Relaxed structures from a DFT study of gaseous SnH3(OH); name: trihydrido(hydroxo)tin

They can include metastable forms and fragments. An ion may have rearranged or come apart. Learned potentials proposed many of the starting structures.

The neutral form of SnH3(OH) (4 H, 1 O and 1 Sn atoms, singlet), relaxed in ωB97X-D3(BJ):
6
pbc="F F F"
Sn -0.141 -0.236 0.414
H -1.374 -1.227 -0.218
H 1.267 -1.144 0.721
H -0.648 0.661 1.758
O 0.289 1.147 -0.92
H 0.608 0.798 -1.755

The cation of SnH3(OH) (4 H, 1 O and 1 Sn atoms, charge +1, doublet), relaxed in ωB97X-D3(BJ):
6
pbc="F F F"
Sn -0.206 -0.438 0.607
H -1.373 -1.2 -0.329
H 1.327 -1.127 0.699
H -0.656 0.693 1.76
O 0.51 1.082 -0.882
H 0.398 0.988 -1.855

The anion of SnH3(OH) (4 H, 1 O and 1 Sn atoms, charge -1, doublet), relaxed in ωB97X-D3(BJ):
6
pbc="F F F"
Sn 0.19 -0.315 0.216
H -1.277 -1.239 0.012
H 1.148 -1.639 1.083
H -0.173 0.65 1.632
O -0.36 1.128 -1.275
H 0.471 1.415 -1.667
